Relaxed crystal structures

TiFeBe4 (F-43m), relaxed in r2SCAN:
{"group": "F-43m", "cell": {"a": 6.081}, "sites": [["Ti", "4a", 0, 0, 0], ["Fe", "4c", 0.25, 0.25, 0.25], ["Be", "16e", 0.6239, 0.6239, 0.6239]]}

HfZrFe4 (F-43m), relaxed in PBE:
{"group": "F-43m", "cell": {"a": 7.007}, "sites": [["Hf", "4a", 0, 0, 0], ["Zr", "4c", 0.25, 0.25, 0.25], ["Fe", "16e", 0.6252, 0.6252, 0.6252]]}

HfTaFe4 (F-43m), relaxed in r2SCAN:
{"group": "F-43m", "cell": {"a": 6.938}, "sites": [["Hf", "4a", 0, 0, 0], ["Ta", "4c", 0.25, 0.25, 0.25], ["Fe", "16e", 0.6248, 0.6248, 0.6248]]}

MgHfFe4 (F-43m), relaxed in r2SCAN:
{"group": "F-43m", "cell": {"a": 6.99}, "sites": [["Hf", "4a", 0, 0, 0], ["Mg", "4c", 0.25, 0.25, 0.25], ["Fe", "16e", 0.626, 0.626, 0.626]]}

HfFe5 (F-43m), relaxed in r2SCAN:
{"group": "F-43m", "cell": {"a": 6.84}, "sites": [["Hf", "4a", 0, 0, 0], ["Fe", "4c", 0.25, 0.25, 0.25], ["Fe", "16e", 0.6246, 0.6246, 0.6246]]}

HfFe4Co (F-43m), relaxed in r2SCAN:
{"group": "F-43m", "cell": {"a": 6.817}, "sites": [["Hf", "4a", 0, 0, 0], ["Co", "4c", 0.25, 0.25, 0.25], ["Fe", "16e", 0.6244, 0.6244, 0.6244]]}

HfFe5 (F-43m), relaxed in PBE:
{"group": "F-43m", "cell": {"a": 6.8}, "sites": [["Hf", "4a", 0, 0, 0], ["Fe", "4c", 0.25, 0.25, 0.25], ["Fe", "16e", 0.6243, 0.6243, 0.6243]]}

TiFe5 (F-43m), relaxed in r2SCAN:
{"group": "F-43m", "cell": {"a": 6.738}, "sites": [["Ti", "4a", 0, 0, 0], ["Fe", "4c", 0.25, 0.25, 0.25], ["Fe", "16e", 0.6247, 0.6247, 0.6247]]}

TiFe5 (F-43m), relaxed in PBE:
{"group": "F-43m", "cell": {"a": 6.684}, "sites": [["Ti", "4a", 0, 0, 0], ["Fe", "4c", 0.25, 0.25, 0.25], ["Fe", "16e", 0.6246, 0.6246, 0.6246]]}
